Relaxed structures from a DFT study of these cases:
- an O vacancy with added 2 H near the interface of amorphous HfO2 on amorphous InGaZn4O7
- an O vacancy near the interface of amorphous HfO2 on amorphous InGaZn4O7

They can include metastable forms and reference structures, such as a clean host or a free molecule. Learned potentials proposed many of the starting structures, and made any amorphous part.

A periodic cell (Ga11H2Hf40In11O156Zn44, charge +2), relaxed in r2SCAN:
264
Lattice="11 0 0 0 11 0 0 0 26.5684" pbc="T T T"
O 4.386 8.612 0.126
O 10.966 7.116 0.543
O 2.953 6.468 0.645
In 1.517 2.489 0.85
O 6.785 8.966 0.886
O 9.726 9.495 0.865
Zn 0.178 10.772 1.04
Zn 7.326 7.096 1.073
O 6.167 5.533 1.317
Zn 5.895 1.776 1.42
Zn 2.838 8.361 1.393
O 1.321 4.455 1.474
O 5.16 10.962 1.543
O 1.839 9.936 1.59
In 7.998 10.511 1.555
Zn 4.408 5.992 1.94
O 10.886 1.554 2.02
Zn 3.327 0.022 2.196
Zn 10.198 7.939 2.153
O 7.798 1.418 2.326
O 2.639 1.831 2.498
Zn 5.553 9.14 2.461
O 5.418 3.196 2.631
O 8.912 4.077 2.611
Zn 6.94 4.324 2.643
O 8.448 7.231 2.727
Ga 9.318 2.315 2.75
O 4.258 7.801 2.832
Zn 1.483 5.149 3.222
O 3.455 5.423 3.628
O 7.061 9.934 3.574
Zn 0.993 1.791 3.721
O 0.128 6.485 3.653
In 3.737 3.192 3.753
O 10.26 9.144 3.914
In 9.069 5.656 4.017
O 3.997 10.537 4.056
Zn 8.211 8.608 4.332
Zn 5.799 0.196 4.383
O 9.963 1.816 4.507
O 1.725 3.487 4.46
Ga 3.679 7.096 4.509
O 7.123 4.826 4.59
O 2.203 8.319 4.627
Ga 0.408 7.933 4.766
Zn 10.13 10.883 4.769
O 1.275 0.277 5.149
O 5.025 2.007 5.052
Ga 2.735 10.01 5.206
Zn 6.384 3.297 5.374
O 8.25 7.149 5.58
O 5.029 7.359 5.726
O 10.041 4.875 5.771
Zn 1.046 4.635 5.922
Zn 6.508 6.101 6.005
Zn 9.57 2.995 6.068
O 8.999 10.337 6.248
O 2.291 6.038 6.39
O 6.032 10.806 6.41
O 0.061 7.905 6.579
Ga 1.199 1.353 6.678
O 7.78 2.356 6.725
Zn 4.704 1.273 6.793
O 5.349 4.473 6.819
Zn 5.378 8.955 6.753
O 3.271 9.469 6.937
Ga 7.724 0.431 6.96
O 0.449 2.983 6.993
In 9.458 6.464 7.134
Zn 3.729 5.287 7.428
O 2.879 1.143 7.452
Zn 10.32 9.503 7.503
Zn 1.994 7.638 7.558
O 0.149 0.311 7.801
O 7.616 5.539 7.927
In 6.627 3.635 8.298
O 6.375 8.337 8.368
O 5.285 2.017 8.545
Ga 2.642 10.451 8.494
Zn 0.709 4.005 8.739
O 10.617 5.581 8.667
O 7.71 0.177 8.781
O 2.662 4.159 8.905
O 3.575 6.887 8.867
O 9.477 8.19 8.948
O 1.41 9.071 8.867
Zn 3.339 2.349 9.187
Ga 0.264 1.05 9.488
Zn 4.66 8.375 9.488
Zn 5.769 0.479 9.578
H 9.02 3.243 9.586
In 6.719 6.446 9.572
O 4.19 10.254 9.613
O 2.045 0.755 9.88
O 10.781 2.743 9.908
In 7.7 9.302 9.876
O 8.105 3.205 9.96
Ga 10.055 6.643 10.02
O 5.498 4.757 10.055
In 3.27 5.532 10.444
O 10.12 0.022 10.471
Zn 8.283 1.24 10.464
In 0.131 9.172 10.559
O 8.456 6.173 10.863
O 6.1 7.988 10.876
O 6.867 0.025 11.132
O 3.979 2.168 11.069
O 0.431 7.126 11.139
Zn 5.277 3.501 11.504
O 8.989 8.945 11.541
In 3.368 0.034 11.555
Zn 8.663 4.414 11.638
H 10.385 4.394 11.847
Zn 10.633 2.674 11.891
O 3.762 6.905 12.04
O 1.641 9.798 11.97
O 2.171 4.665 12.05
Zn 2.163 7.971 12.227
O 8.977 1.64 12.345
Zn 2.59 2.7 12.395
Zn 9.359 10.697 12.368
Zn 8.325 7.477 12.597
Ga 5.186 7.981 12.62
O 4.731 9.771 12.581
Zn 0.435 5.607 12.942
O 0.927 1.817 12.975
Zn 6.36 10.855 13.011
O 5.038 4.118 13.267
O 8.111 4.147 13.444
O 6.597 7.075 13.421
O 3.649 0.947 13.474
Zn 3.319 5.138 13.672
O 6.459 1.71 13.803
O 9.645 6.627 13.772
O 1.44 7.142 13.774
Zn 1.056 10.906 13.773
O 10.242 9.971 13.909
Ga 8.198 2.344 13.956
Zn 6.459 5.151 13.952
O 7.215 9.635 14.264
O 2.847 3.217 14.355
Zn 10.773 8.123 14.378
O 10.867 4.281 14.512
Zn 4.066 10.281 14.626
Hf 4.713 2.273 14.721
O 4.534 8.21 14.674
O 2.183 9.729 14.9
Hf 1.042 2.717 15.014
O 9.344 1.544 15.17
Hf 9.251 5.261 15.314
Hf 8.781 10.316 15.422
O 3.059 5.764 15.488
Hf 2.598 7.728 15.463
O 0.979 0.867 15.626
O 7.253 5.9 15.59
Hf 6.526 7.867 15.553
O 4.731 0.702 16.022
O 8.157 3.711 16.105
O 5.014 3.771 16.077
O 8.504 8.318 16.075
O 0.663 7.906 16.164
O 7.535 0.48 16.519
O 10.276 9.966 16.686
O 1.777 3.342 16.795
Hf 1.332 10.289 16.913
O 5.384 6.626 16.994
O 5.893 9.144 17.006
O 9.79 5.999 17.055
Hf 8.723 2.08 17.232
Hf 3.334 4.662 17.186
O 2.939 8.822 17.184
Hf 6.58 4.733 17.363
Hf 10.159 7.975 17.524
Hf 5.842 0.111 17.666
O 10.21 3.513 18.028
O 1.948 0.729 18.107
Hf 4.491 7.959 18.204
O 10.161 1.028 18.289
O 7.244 2.922 18.303
O 2.968 6.298 18.342
Hf 0.882 2.323 18.518
O 4.886 4.344 18.515
O 7.681 5.827 18.69
O 0.448 9.305 18.672
O 8.769 8.686 18.908
O 7.501 0.353 18.979
O 4.742 9.923 18.978
O 5.104 1.539 19.202
O 2.304 3.858 19.175
Hf 9.553 5.12 19.168
O 0.165 6.702 19.18
Hf 9.334 10.629 19.581
O 5.627 7.437 19.839
Hf 4.186 3.289 20.096
Hf 1.784 5.703 20.092
Hf 7.197 2.031 20.317
Hf 7.657 7.724 20.298
O 8.632 3.653 20.381
O 0.604 2.05 20.514
Hf 1.127 8.903 20.472
Hf 4.372 0.034 20.566
O 2.407 10.419 20.601
O 2.705 7.587 20.662
O 10.912 4.684 20.757
O 8.961 1.15 20.851
O 8.94 6.411 20.932
O 5.892 3.459 21.11
O 10.853 10.411 21.053
O 3.345 1.745 21.177
O 3.521 4.993 21.208
O 8.332 9.543 21.274
O 6.169 0.558 21.438
Hf 9.98 2.772 21.59
Hf 4.68 7.4 21.685
Hf 1.584 0.836 21.865
O 4.707 9.473 21.877
O 10.942 7.984 22.037
O 6.701 8.006 22.163
O 1.375 5.922 22.32
Hf 10.176 5.915 22.476
O 5.728 5.907 22.647
O 7.841 2.562 22.678
Hf 6.587 10.055 22.714
O 1.672 3.172 22.915
Hf 9.892 9.894 22.859
O 10.825 1.161 22.979
Hf 6.515 4.09 22.984
O 1.577 9.713 22.965
Hf 2.881 4.622 23.138
O 10.271 3.96 23.231
O 8.248 5.497 23.441
O 3.56 7.328 23.368
Hf 1.523 7.696 23.456
O 4.589 3.49 23.631
O 8.275 10.901 23.562
O 2.437 0.96 23.761
O 8.834 8.278 23.774
Hf 7.098 7.096 24.094
O 5.705 0.612 24.239
Hf 0.472 2.489 24.525
O 10.942 6.728 24.468
O 6.046 8.91 24.5
Hf 7.736 1.52 24.653
O 10.768 9.694 24.746
O 2.433 5.686 24.834
Hf 4.058 1.883 24.861
Zn 9.095 4.177 24.921
O 7.15 3.582 24.98
Hf 1.834 10.435 24.964
O 9.512 2.105 25.149
O 5.595 6.126 25.259
O 2.133 8.428 25.277
O 2.357 2.938 25.549
Hf 3.902 7.161 25.454
Hf 9.849 8.1 25.634
O 3.64 0.034 25.799
O 10.937 4.13 25.755
O 8.193 6.992 25.898
O 0.826 0.879 26.044
Hf 5.538 10.189 26.059
O 7.248 0.417 26.327
Zn 5.877 4.403 26.26
O 5.061 2.62 26.413
Hf 1.089 5.629 26.407

A periodic cell (Ga11H2Hf40In11O156Zn44, charge +2), relaxed in r2SCAN:
264
Lattice="11 0 0 0 11 0 0 0 26.5684" pbc="T T T"
O 4.424 8.617 0.089
O 2.977 6.474 0.629
O 10.978 7.129 0.564
In 1.511 2.506 0.86
O 6.817 8.99 0.868
O 9.736 9.51 0.882
Zn 0.179 10.793 1.046
Zn 7.335 7.109 1.074
O 6.182 5.545 1.313
Zn 2.85 8.381 1.315
Zn 5.864 1.793 1.444
O 1.335 4.481 1.452
O 1.854 9.948 1.55
O 5.154 10.973 1.533
In 8.01 10.543 1.559
Zn 4.405 5.954 1.926
O 10.853 1.574 2.03
Zn 3.327 0.023 2.218
Zn 10.177 7.955 2.177
O 7.765 1.448 2.32
Zn 5.589 9.174 2.425
O 2.618 1.824 2.513
O 5.306 3.267 2.557
O 8.861 4.084 2.649
Zn 6.886 4.306 2.671
O 8.43 7.258 2.742
Ga 9.286 2.327 2.793
O 4.301 7.827 2.76
Zn 1.486 5.205 3.177
O 7.048 9.959 3.585
Zn 0.964 1.763 3.716
O 3.426 5.482 3.66
O 0.093 6.442 3.727
In 3.709 3.199 3.783
In 8.971 5.675 4.043
O 10.246 9.135 3.96
O 3.945 10.498 4.084
Zn 5.749 0.149 4.447
O 1.683 3.497 4.414
Ga 3.749 7.2 4.412
Zn 8.184 8.648 4.402
O 9.919 1.812 4.546
O 7.02 4.824 4.603
O 2.182 8.262 4.668
Ga 0.369 7.907 4.819
Zn 10.08 10.876 4.846
O 5.004 2.008 5.045
O 1.218 0.276 5.141
Ga 2.664 9.996 5.232
Zn 6.358 3.295 5.487
O 8.162 7.148 5.597
Zn 0.866 4.618 5.746
O 9.903 4.863 5.789
O 4.917 7.351 5.807
Zn 6.422 6.088 6.046
Zn 9.488 2.972 6.145
O 8.895 10.284 6.273
O 5.947 10.787 6.459
O 0.006 7.869 6.626
Ga 1.122 1.386 6.667
Zn 4.642 1.292 6.803
O 7.709 2.338 6.786
O 5.266 4.474 6.852
O 1.939 5.803 6.888
Zn 5.223 8.945 6.919
Ga 7.645 0.407 7.015
O 0.384 3.01 7.028
O 3.139 9.44 6.969
In 9.341 6.454 7.181
O 2.798 1.143 7.404
Zn 3.722 5.335 7.545
Zn 10.254 9.459 7.556
O 0.025 0.319 7.721
Zn 1.949 7.675 7.706
O 7.49 5.547 7.944
Zn 1.002 4.556 8.307
In 6.502 3.667 8.44
O 5.18 2.029 8.543
O 6.207 8.404 8.524
Ga 2.544 10.511 8.486
O 10.332 5.309 8.74
O 7.653 0.199 8.846
O 9.337 8.044 8.896
O 1.279 9.157 8.911
O 2.694 4.16 9.034
O 3.493 7.016 9.003
Zn 3.273 2.333 9.228
Ga 0.102 0.957 9.438
H 10.174 3.321 9.387
O 4.108 10.438 9.524
Zn 5.749 0.525 9.606
In 6.602 6.496 9.585
O 1.891 0.883 9.846
Zn 4.553 8.526 9.841
O 10.192 2.501 9.912
In 7.683 9.317 9.942
O 5.307 4.886 10.017
Ga 9.92 6.55 10.024
O 7.303 3.124 10.439
O 10.034 10.879 10.425
Zn 8.178 1.364 10.519
In 3.277 5.563 10.539
In 0.126 9.082 10.698
O 8.35 6.075 10.884
O 6.266 7.964 11.032
O 3.95 2.16 11.13
O 0.354 7.003 11.059
O 6.783 10.975 11.213
Zn 5.536 3.383 11.395
In 3.31 0.077 11.538
Zn 8.473 4.265 11.576
O 9.014 8.842 11.554
H 10.254 4.317 11.765
O 4.077 9.105 11.804
Zn 10.557 2.705 11.999
O 1.511 9.956 12.04
O 2.042 4.691 12.081
Zn 2.514 2.817 12.239
O 3.904 6.551 12.299
Zn 9.258 10.643 12.324
O 8.986 1.583 12.413
Zn 2.477 8.233 12.414
Zn 8.298 7.349 12.551
Ga 5.207 7.846 12.656
Zn 0.473 5.762 12.797
O 0.958 1.823 12.924
Zn 6.27 10.978 13.095
O 5.154 3.982 13.207
O 4.325 0.503 13.393
O 8.219 4.17 13.515
O 6.63 7.014 13.52
Zn 3.465 5.085 13.603
O 9.717 6.609 13.748
O 1.476 7.301 13.69
Zn 0.96 10.892 13.777
O 10.176 9.969 13.891
O 6.631 1.745 13.99
Ga 8.332 2.377 14.043
Zn 6.496 5.066 13.999
O 2.977 2.972 14.222
Zn 10.767 8.152 14.346
O 7.151 9.664 14.255
O 10.915 4.229 14.542
O 4.546 8.308 14.563
Hf 4.853 2.295 14.725
O 2.184 9.745 14.924
Zn 4.095 10.269 14.928
Hf 1.142 2.71 14.976
O 9.424 1.513 15.25
Hf 9.32 5.242 15.291
O 3.059 5.722 15.41
Hf 2.576 7.694 15.444
Hf 8.756 10.312 15.408
Hf 6.55 7.846 15.544
O 1.015 0.874 15.597
O 7.309 5.881 15.641
O 5.106 3.81 16.039
O 4.726 0.781 16.123
O 8.234 3.695 16.138
O 0.673 7.816 16.132
O 8.492 8.322 16.069
O 7.557 0.48 16.543
O 10.312 9.927 16.618
O 1.887 3.337 16.748
O 5.359 6.641 16.942
Hf 1.347 10.307 16.905
O 5.861 9.169 16.96
O 9.81 5.99 17.075
O 2.956 8.833 17.149
Hf 3.399 4.691 17.158
Hf 8.78 2.058 17.259
Hf 6.655 4.727 17.373
Hf 10.175 7.973 17.505
Hf 5.878 0.131 17.693
O 2.006 0.734 18.084
O 10.272 3.502 18.064
Hf 4.504 7.977 18.184
O 10.237 0.996 18.274
O 7.301 2.946 18.33
O 2.983 6.313 18.297
Hf 0.95 2.334 18.501
O 4.931 4.345 18.494
O 7.709 5.864 18.717
O 0.459 9.315 18.651
O 8.789 8.698 18.89
O 7.558 0.39 18.988
O 4.783 9.925 18.985
O 2.351 3.869 19.149
O 5.143 1.547 19.212
Hf 9.597 5.132 19.167
O 0.207 6.733 19.187
Hf 9.376 10.633 19.587
O 5.649 7.44 19.815
Hf 4.224 3.29 20.08
Hf 1.824 5.71 20.075
Hf 7.247 2.052 20.347
Hf 7.687 7.708 20.27
O 8.679 3.681 20.402
Hf 1.15 8.889 20.445
O 0.671 2.05 20.496
Hf 4.407 0.036 20.573
O 2.747 7.593 20.625
O 2.441 10.403 20.594
O 10.972 4.692 20.74
O 9.025 1.171 20.845
O 8.996 6.427 20.923
O 5.92 3.48 21.102
O 10.901 10.41 21.051
O 3.38 1.744 21.181
O 3.551 5.001 21.186
O 8.378 9.548 21.267
O 6.21 0.556 21.43
Hf 10.057 2.787 21.568
Hf 4.715 7.411 21.667
Hf 1.62 0.819 21.861
O 4.744 9.478 21.876
O 10.98 8 22.04
O 6.741 8.004 22.137
O 1.41 5.946 22.311
Hf 10.212 5.926 22.473
O 5.746 5.918 22.636
O 7.839 2.557 22.66
Hf 6.634 10.052 22.698
O 1.704 3.2 22.912
Hf 9.927 9.898 22.856
O 10.859 1.177 22.957
Hf 6.542 4.103 22.982
O 1.618 9.73 22.985
Hf 2.919 4.642 23.12
O 10.303 3.974 23.215
O 8.278 5.507 23.427
O 3.588 7.348 23.355
Hf 1.553 7.712 23.462
O 4.617 3.5 23.626
O 8.311 10.907 23.553
O 2.423 0.988 23.779
O 8.87 8.282 23.77
Hf 7.135 7.104 24.084
O 5.733 0.615 24.227
Hf 0.518 2.488 24.515
O 10.972 6.737 24.482
O 6.088 8.917 24.481
Hf 7.761 1.527 24.642
O 2.463 5.696 24.819
O 10.792 9.705 24.753
Hf 4.08 1.897 24.857
Zn 9.133 4.173 24.908
O 7.192 3.595 24.971
Hf 1.857 10.444 24.986
O 9.547 2.11 25.119
O 5.631 6.123 25.244
O 2.152 8.426 25.291
Hf 3.941 7.157 25.433
O 2.39 2.939 25.568
Hf 9.87 8.115 25.646
O 10.972 4.135 25.742
O 3.671 0.04 25.779
O 8.213 7.01 25.897
Hf 5.574 10.204 26.034
O 0.841 0.893 26.057
O 7.284 0.417 26.309
Zn 5.923 4.406 26.262
O 5.115 2.616 26.387
Hf 1.103 5.654 26.382

A periodic cell (Ga11H2Hf40In11O156Zn44, charge +2), relaxed in r2SCAN:
264
Lattice="11 0 0 0 11 0 0 0 26.5684" pbc="T T T"
O 4.399 8.61 0.113
O 10.968 7.115 0.545
O 2.963 6.465 0.636
In 1.509 2.489 0.854
O 6.795 8.971 0.879
O 9.729 9.495 0.866
Zn 0.176 10.775 1.046
Zn 7.335 7.097 1.078
O 6.177 5.537 1.312
Zn 5.881 1.777 1.425
Zn 2.847 8.364 1.375
O 1.322 4.459 1.467
O 5.155 10.96 1.545
O 1.85 9.942 1.559
In 8.003 10.518 1.56
Zn 4.412 5.979 1.936
O 10.868 1.557 2.026
Zn 3.325 0.019 2.215
Zn 10.189 7.935 2.163
O 7.782 1.425 2.326
O 2.626 1.826 2.504
Zn 5.57 9.137 2.452
O 5.363 3.232 2.572
O 8.892 4.08 2.632
Zn 6.915 4.313 2.66
O 8.438 7.245 2.739
Ga 9.302 2.319 2.768
O 4.266 7.809 2.811
Zn 1.473 5.163 3.21
O 3.44 5.441 3.627
O 7.055 9.94 3.575
Zn 0.978 1.791 3.722
O 0.112 6.481 3.661
In 3.724 3.202 3.752
O 10.257 9.143 3.921
In 9.031 5.669 4.034
O 3.972 10.549 4.085
Zn 5.787 0.196 4.383
O 1.708 3.495 4.446
Zn 8.212 8.638 4.382
O 9.946 1.819 4.524
Ga 3.681 7.122 4.482
O 7.086 4.824 4.594
O 2.194 8.321 4.614
Ga 0.399 7.926 4.776
Zn 10.121 10.881 4.796
O 5.028 2.028 5.031
O 1.242 0.279 5.154
Ga 2.703 10.012 5.227
Zn 6.383 3.308 5.456
O 8.212 7.148 5.598
O 5 7.363 5.73
O 10.007 4.895 5.784
Zn 1.009 4.665 5.875
Zn 6.481 6.098 6.02
Zn 9.542 3.015 6.079
O 8.957 10.289 6.233
O 2.241 6.025 6.443
O 6.005 10.811 6.409
O 0.056 7.905 6.588
Ga 1.157 1.379 6.672
Zn 4.653 1.276 6.753
O 7.771 2.361 6.752
Zn 5.347 8.961 6.753
O 5.347 4.496 6.856
Ga 7.715 0.428 6.952
O 0.443 3.026 6.991
O 3.208 9.445 6.962
In 9.42 6.484 7.169
O 2.83 1.117 7.428
Zn 3.72 5.316 7.437
Zn 10.323 9.501 7.538
Zn 1.957 7.666 7.589
O 0.003 0.406 7.752
O 7.616 5.505 7.973
In 6.581 3.642 8.394
O 6.321 8.346 8.371
O 5.222 2.014 8.489
Ga 2.597 10.47 8.503
Zn 0.815 4.154 8.622
O 10.553 5.552 8.716
O 7.711 0.202 8.771
O 2.695 4.168 8.912
O 3.455 6.966 8.906
O 9.379 8.116 8.876
O 1.243 9.192 8.856
Zn 3.341 2.36 9.209
Zn 5.746 0.488 9.505
Ga 0.205 0.996 9.471
H 9.888 3.055 9.548
Zn 4.632 8.39 9.504
In 6.718 6.464 9.587
O 4.129 10.273 9.619
In 7.688 9.321 9.837
O 1.989 0.848 9.869
O 10.771 2.791 9.85
O 5.372 4.887 10.026
Ga 10.016 6.673 10.047
O 7.463 3.134 10.372
O 10.057 0.07 10.504
In 3.337 5.536 10.467
Zn 8.173 1.29 10.557
In 0.097 9.227 10.681
O 8.433 6.145 10.9
O 6.093 8.013 10.885
O 4.046 2.186 11.073
O 0.414 7.151 11.147
O 6.783 10.994 11.068
Zn 5.613 3.386 11.386
O 9.021 8.88 11.453
In 3.385 0.091 11.555
Zn 8.532 4.321 11.589
H 10.29 4.318 11.813
O 2.147 4.71 12.03
O 1.708 9.816 11.954
Zn 10.562 2.675 12.072
O 3.81 6.892 12.12
Zn 2.224 7.995 12.223
O 8.964 1.611 12.412
Zn 2.658 2.784 12.351
Zn 9.096 10.58 12.487
Zn 8.36 7.467 12.607
Ga 5.236 8.008 12.627
O 4.712 9.777 12.621
O 1.001 1.845 12.945
Zn 0.465 5.637 12.909
Zn 6.249 10.994 12.94
O 5.082 4.118 13.134
O 3.672 0.954 13.493
O 8.155 4.16 13.493
O 6.639 7.149 13.497
Zn 3.409 5.197 13.599
O 6.458 1.778 13.797
O 9.683 6.613 13.778
O 1.485 7.164 13.758
O 7.624 9.974 13.802
Zn 1.077 10.916 13.763
Zn 6.463 5.142 13.909
O 10.359 9.938 13.859
Ga 8.209 2.346 14.021
O 2.895 3.271 14.328
Zn 10.818 8.118 14.37
O 10.885 4.255 14.49
Zn 4.063 10.293 14.649
Hf 4.727 2.303 14.704
O 4.581 8.238 14.737
O 2.193 9.721 14.927
Hf 1.105 2.732 14.989
O 9.383 1.523 15.207
Hf 9.255 5.218 15.28
Hf 8.837 10.317 15.379
O 3.14 5.778 15.452
Hf 2.594 7.721 15.474
O 1.039 0.889 15.622
O 7.233 5.821 15.606
Hf 6.447 7.733 15.66
O 4.756 0.721 16.025
O 8.402 8.367 15.991
O 8.18 3.647 16.107
O 5.048 3.787 16.061
O 0.68 7.761 16.167
O 7.537 0.424 16.48
O 10.364 9.883 16.601
O 1.803 3.367 16.784
Hf 1.368 10.317 16.926
O 9.735 5.989 17.042
O 5.38 6.6 17.048
O 5.878 9.126 17.029
Hf 8.736 2.018 17.247
Hf 3.364 4.674 17.152
O 2.921 8.832 17.212
Hf 6.605 4.673 17.378
Hf 10.181 7.952 17.507
Hf 5.856 0.099 17.657
O 10.207 3.482 18.047
O 1.996 0.752 18.116
O 10.215 0.97 18.246
Hf 4.458 7.968 18.246
O 7.263 2.912 18.314
O 2.97 6.293 18.315
Hf 0.905 2.334 18.508
O 4.89 4.316 18.501
O 7.674 5.815 18.702
O 0.431 9.312 18.679
O 7.552 0.385 18.934
O 8.766 8.684 18.869
O 4.745 9.925 18.987
O 0.169 6.694 19.142
O 5.127 1.532 19.208
O 2.31 3.857 19.178
Hf 9.553 5.114 19.158
Hf 9.365 10.612 19.577
O 5.639 7.44 19.841
Hf 4.193 3.284 20.091
Hf 1.796 5.699 20.074
Hf 7.214 2.032 20.321
Hf 7.671 7.723 20.28
O 8.638 3.665 20.393
O 0.622 2.051 20.503
Hf 1.147 8.905 20.468
Hf 4.389 0.039 20.573
O 2.743 7.597 20.602
O 2.422 10.419 20.598
O 10.929 4.69 20.743
O 8.99 1.155 20.824
O 8.964 6.42 20.916
O 5.9 3.459 21.104
O 10.878 10.417 21.056
O 3.36 1.742 21.186
O 3.535 5.002 21.189
O 8.362 9.537 21.253
O 6.201 0.542 21.422
Hf 10 2.775 21.579
Hf 4.699 7.407 21.685
Hf 1.593 0.833 21.86
O 4.719 9.478 21.885
O 10.959 7.991 22.03
O 6.72 8.008 22.153
O 1.393 5.94 22.3
Hf 10.19 5.916 22.463
O 5.736 5.91 22.643
O 7.846 2.553 22.665
Hf 6.602 10.052 22.717
O 1.693 3.193 22.915
Hf 9.908 9.893 22.857
O 10.835 1.172 22.966
Hf 6.53 4.091 22.975
O 1.595 9.715 22.969
Hf 2.904 4.641 23.124
O 10.286 3.966 23.219
O 8.261 5.501 23.424
O 3.562 7.325 23.357
Hf 1.526 7.699 23.464
O 4.602 3.495 23.623
O 8.292 10.904 23.55
O 2.417 0.975 23.769
O 8.844 8.284 23.772
Hf 7.112 7.094 24.09
O 5.72 0.605 24.223
Hf 0.497 2.487 24.518
O 10.947 6.728 24.465
O 6.058 8.906 24.495
Hf 7.747 1.521 24.649
O 10.781 9.692 24.744
O 2.438 5.689 24.825
Hf 4.066 1.889 24.852
Zn 9.115 4.173 24.909
O 7.172 3.588 24.968
Hf 1.845 10.437 24.975
O 9.528 2.104 25.131
O 5.606 6.122 25.251
O 2.142 8.425 25.282
Hf 3.914 7.158 25.447
O 2.376 2.932 25.563
Hf 9.854 8.103 25.639
O 10.954 4.127 25.746
O 3.656 0.034 25.782
O 8.199 6.994 25.895
O 0.829 0.88 26.048
Hf 5.551 10.19 26.053
O 7.263 0.411 26.318
Zn 5.901 4.402 26.26
O 5.098 2.609 26.385
Hf 1.096 5.633 26.401
